Relaxed structures: Im-3m Li(110) on Pm-3m VIr3(100)

10 cells of Li(110) on 6 of VIr3(100), with [1-1-2] along [012]; the film is strained by +3.8% and −2.2% in the plane and +0.8% along its normal. The learned potential PET-MAD placed the film on the substrate, for up to three pairs of terminations. DFT then relaxed up to 6 Å on each side of the interface, with the rest of the substrate held and the rest of the film rigid, and the same atoms of each slab alone.

The interface (Ir72Li50V24), relaxed in r2SCAN+rVV10:
146
Lattice="3.7997 7.5993 0 -7.5993 7.5993 0 0 0 38.4" pbc="T T F"
Ir -1.899 5.696 6.899
Ir 1.901 5.696 6.899
Ir -5.699 9.495 6.899
Ir -1.899 9.495 6.899
Ir 1.901 9.495 6.899
Ir -1.899 13.295 6.899
V -3.793 3.798 7.009
V 0.007 3.798 7.009
V -7.593 7.598 7.009
V -3.793 7.598 7.009
V 0.007 7.598 7.009
V -3.793 11.398 7.009
Ir 0.001 1.897 8.772
Ir -1.899 3.798 8.772
Ir -3.799 5.696 8.772
Ir 0.001 5.696 8.772
Ir -5.699 7.598 8.772
Ir -1.899 7.598 8.772
Ir 1.9 7.598 8.772
Ir -3.799 9.496 8.772
Ir 0.001 9.496 8.772
Ir -5.699 11.397 8.772
Ir -1.899 11.397 8.772
Ir -3.798 13.296 8.772
Ir -1.902 5.697 10.694
Ir 1.898 5.697 10.694
Ir -5.701 9.497 10.694
Ir -1.902 9.497 10.694
Ir 1.898 9.497 10.694
Ir -1.902 13.297 10.694
V -3.796 3.798 10.777
V 0.003 3.798 10.777
V -7.596 7.597 10.777
V -3.796 7.597 10.777
V 0.003 7.597 10.777
V -3.796 11.397 10.777
Ir 0 1.9 12.607
Ir -1.9 3.8 12.607
Ir 1.9 3.8 12.607
Ir -3.8 5.699 12.607
Ir 0 5.699 12.607
Ir -5.699 7.599 12.607
Ir -1.9 7.599 12.607
Ir 1.9 7.599 12.607
Ir -3.8 9.499 12.607
Ir 0 9.499 12.607
Ir -1.9 11.399 12.607
Ir -3.8 13.299 12.607
V 0 0 14.506
Ir -1.9 1.9 14.506
V -3.8 3.8 14.506
V 0 3.8 14.506
Ir -5.699 5.699 14.506
Ir -1.9 5.699 14.506
Ir 1.9 5.699 14.506
V -3.8 7.599 14.506
V 0 7.599 14.506
Ir -5.699 9.499 14.506
Ir -1.9 9.499 14.506
V -3.8 11.399 14.506
Ir -0.001 1.9 16.364
Ir -1.9 3.799 16.364
Ir 1.898 3.8 16.365
Ir -3.801 5.7 16.364
Ir 0 5.699 16.365
Ir -5.7 7.599 16.365
Ir -1.9 7.598 16.366
Ir 1.899 7.599 16.366
Ir -3.801 9.5 16.364
Ir 0 9.5 16.366
Ir -1.901 11.398 16.366
Ir -3.8 13.299 16.365
Ir -1.9 1.905 18.284
Ir -5.7 5.703 18.282
Ir -1.901 5.693 18.279
Ir 1.898 5.7 18.285
Ir -5.704 9.505 18.28
Ir -1.904 9.5 18.283
V 0 3.796 18.398
V -3.8 7.595 18.398
V -0.001 7.596 18.389
V 3.794 7.594 18.396
V -3.802 11.4 18.387
V -0.002 11.391 18.397
Ir -0.002 1.895 20.114
Ir -1.898 3.799 20.117
Ir -3.798 5.689 20.114
Ir -0.007 5.697 20.115
Ir -5.702 7.602 20.096
Ir -1.9 7.591 20.098
Ir 1.891 7.6 20.106
Ir -3.806 9.505 20.11
Ir -0.003 9.494 20.111
Ir -5.697 11.4 20.113
Ir -1.909 11.402 20.104
Ir -3.8 13.293 20.119
Li -0.003 3.78 21.94
Li -3.786 7.571 21.883
Li -0.036 7.595 21.943
Li 3.793 7.599 21.938
Li -1.946 9.508 21.941
Li -0.005 11.358 21.927
Li -5.688 5.736 21.976
Li 1.907 5.727 21.991
Li -5.68 9.508 22.005
Li 1.89 9.472 22.023
Li -3.794 11.395 22.05
Li -1.902 5.708 22.122
Li 0.462 1.469 24.495
Li -1.862 3.409 24.492
Li 1.417 4.322 24.525
Li -4.437 4.993 24.514
Li 1.529 7.595 24.493
Li -1.012 9.424 24.529
Li -3.475 13.586 24.499
Li -4.236 8.201 24.556
Li -0.809 1.11 26.938
Li -0.429 4.149 26.938
Li -3.089 5.669 26.938
Li 2.611 5.669 26.938
Li -5.749 7.189 26.938
Li -0.049 7.189 26.938
Li -2.709 8.709 26.938
Li -5.369 10.229 26.938
Li 0.331 10.229 26.938
Li -2.329 11.749 26.938
Li 0.717 1.859 29.372
Li -1.942 3.379 29.372
Li -4.602 4.899 29.372
Li 1.097 4.899 29.372
Li -1.562 6.419 29.372
Li -4.222 7.939 29.372
Li 1.477 7.939 29.372
Li -1.182 9.459 29.372
Li -3.842 10.979 29.372
Li -3.462 14.018 29.372
Li -0.806 1.105 31.752
Li -0.426 4.144 31.752
Li -3.086 5.664 31.752
Li 2.613 5.664 31.752
Li -5.746 7.184 31.752
Li -0.046 7.184 31.752
Li -2.706 8.704 31.752
Li -5.366 10.224 31.752
Li 0.334 10.224 31.752
Li -2.326 11.744 31.752

The strained slab of Im-3m Li(110) alone (Li50), relaxed in r2SCAN+rVV10:
50
Lattice="3.7997 7.5993 0 -7.5993 7.5993 0 0 0 23.04" pbc="T T F"
Li -0.28 3.711 6.721
Li -5.587 6.718 6.728
Li 0.099 6.751 6.732
Li 3.134 8.243 6.711
Li -2.575 8.255 6.706
Li -5.236 9.758 6.706
Li 0.475 9.794 6.726
Li -2.186 11.292 6.702
Li -4.849 12.794 6.722
Li -2.947 5.221 6.758
Li -1.8 2.941 9.101
Li 1.23 4.466 9.104
Li -1.417 5.97 9.109
Li -4.072 7.507 9.098
Li 1.618 7.506 9.109
Li -6.737 9.016 9.095
Li -1.049 9.015 9.091
Li -3.712 10.551 9.087
Li -0.678 12.057 9.097
Li -3.327 13.588 9.091
Li -0.903 1.124 11.524
Li -0.523 4.163 11.524
Li -3.183 5.683 11.524
Li 2.517 5.683 11.524
Li -5.843 7.203 11.524
Li -0.143 7.203 11.524
Li -2.803 8.723 11.524
Li -5.463 10.243 11.524
Li 0.237 10.243 11.524
Li -2.423 11.763 11.524
Li 0.623 1.873 13.958
Li -2.037 3.393 13.958
Li -4.696 4.913 13.958
Li 1.003 4.913 13.958
Li -1.657 6.433 13.958
Li -4.316 7.953 13.958
Li 1.383 7.953 13.958
Li -1.277 9.473 13.958
Li -3.936 10.993 13.958
Li -3.556 14.032 13.958
Li -0.9 1.119 16.338
Li -0.521 4.159 16.338
Li -3.18 5.678 16.338
Li 2.519 5.678 16.338
Li -5.84 7.198 16.338
Li -0.141 7.198 16.338
Li -2.8 8.718 16.338
Li -5.46 10.238 16.338
Li 0.239 10.238 16.338
Li -2.42 11.758 16.338

The interface (Ir72Li50V24), relaxed in r2SCAN+rVV10:
146
Lattice="3.7997 7.5993 0 -7.5993 7.5993 0 0 0 38.4" pbc="T T F"
Ir 0.002 1.901 6.859
Ir -1.894 3.799 6.859
Ir -3.798 5.7 6.859
Ir 0.002 5.7 6.859
Ir -5.693 7.599 6.859
Ir -1.894 7.599 6.859
Ir 1.906 7.599 6.859
Ir -3.798 9.5 6.859
Ir 0.002 9.5 6.859
Ir -5.693 11.398 6.859
Ir -1.894 11.398 6.859
Ir -3.798 13.3 6.859
V -3.795 3.8 8.577
V 0.005 3.8 8.577
Ir -1.901 5.699 8.642
Ir 1.898 5.699 8.642
V -7.594 7.6 8.577
V -3.795 7.6 8.577
V 0.005 7.6 8.577
Ir -5.701 9.498 8.642
Ir -1.901 9.498 8.642
Ir 1.898 9.498 8.642
V -3.795 11.399 8.577
Ir -1.901 13.298 8.642
Ir 0 1.899 10.566
Ir -1.9 3.8 10.566
Ir 1.899 3.8 10.566
Ir -3.799 5.699 10.566
Ir 0 5.699 10.566
Ir -5.7 7.6 10.566
Ir -1.9 7.6 10.566
Ir 1.899 7.6 10.566
Ir -3.8 9.499 10.566
Ir 0 9.499 10.566
Ir -1.9 11.4 10.566
Ir -3.799 13.299 10.566
V 0 0 12.442
Ir -1.9 1.9 12.442
V -3.8 3.8 12.442
V 0 3.8 12.442
Ir -5.699 5.699 12.442
Ir -1.9 5.699 12.442
Ir 1.9 5.699 12.442
V -3.8 7.599 12.442
V 0 7.599 12.442
Ir -5.699 9.499 12.442
Ir -1.9 9.499 12.442
V -3.8 11.399 12.442
Ir 0 1.9 14.342
Ir -1.9 3.8 14.342
Ir 1.9 3.8 14.342
Ir -3.8 5.699 14.342
Ir 0 5.699 14.342
Ir -5.699 7.599 14.342
Ir -1.9 7.599 14.342
Ir 1.9 7.599 14.342
Ir -3.8 9.499 14.342
Ir 0 9.499 14.342
Ir -1.9 11.399 14.342
Ir -3.8 13.299 14.342
V 0.001 0 16.199
V -3.798 3.799 16.205
V 0.001 3.8 16.202
Ir -5.699 5.699 16.233
Ir -1.901 5.702 16.237
Ir 1.897 5.701 16.232
V -3.798 7.599 16.204
V 0 7.599 16.201
Ir -5.698 9.497 16.235
Ir -1.901 9.496 16.235
Ir 1.898 9.498 16.232
V -3.799 11.399 16.201
Ir 1.901 3.8 18.149
Ir -0.002 1.899 18.156
Ir -1.903 3.796 18.154
Ir -3.801 5.699 18.161
Ir -0.002 5.698 18.162
Ir -5.699 7.598 18.165
Ir -1.897 7.599 18.178
Ir 1.896 7.598 18.161
Ir -3.793 9.499 18.166
Ir -0.001 9.496 18.155
Ir -1.898 11.398 18.157
Ir -3.8 13.298 18.151
V -0.005 0.008 19.908
V -0.002 3.795 19.917
V -3.802 7.605 19.905
V 0.006 7.6 19.931
V -3.798 11.411 19.919
V -0.008 11.382 19.923
Ir 1.904 5.691 20.048
Ir -5.7 9.509 20.046
Ir -1.904 5.681 20.06
Ir -1.887 9.514 20.083
Ir 1.894 9.501 20.059
Ir -1.908 13.291 20.061
Li -3.839 5.733 21.903
Li -3.797 9.5 21.921
Li 0.016 1.912 21.963
Li -1.896 3.77 21.997
Li 1.885 3.803 21.979
Li 0.003 5.661 21.982
Li -1.892 7.537 21.96
Li 1.907 7.562 21.962
Li -5.71 7.652 21.957
Li -3.78 13.348 21.954
Li 0.028 9.466 22.109
Li -1.927 11.408 22.126
Li -2.559 5.618 24.372
Li -5.514 6.306 24.396
Li -2.406 8.852 24.401
Li -5.325 9.505 24.351
Li -0.516 0.552 24.491
Li -0.102 3.758 24.485
Li 0.261 7.005 24.478
Li -4.688 12.582 24.482
Li -1.607 2.841 26.857
Li -4.266 4.361 26.857
Li 1.433 4.361 26.857
Li -1.227 5.88 26.857
Li -3.886 7.4 26.857
Li 1.813 7.4 26.857
Li -6.546 8.92 26.857
Li -0.847 8.92 26.857
Li -3.507 10.44 26.857
Li -3.127 13.48 26.857
Li -0.46 0.551 29.291
Li -0.08 3.59 29.291
Li -2.74 5.11 29.291
Li -5.4 6.63 29.291
Li 0.3 6.63 29.291
Li -2.36 8.15 29.291
Li -5.02 9.67 29.291
Li 0.68 9.67 29.291
Li -1.98 11.19 29.291
Li -4.64 12.71 29.291
Li -1.604 2.836 31.671
Li -4.264 4.356 31.671
Li 1.436 4.356 31.671
Li -1.224 5.875 31.671
Li -3.884 7.395 31.671
Li 1.816 7.395 31.671
Li -6.543 8.915 31.671
Li -0.844 8.915 31.671
Li -3.504 10.435 31.671
Li -3.124 13.475 31.671
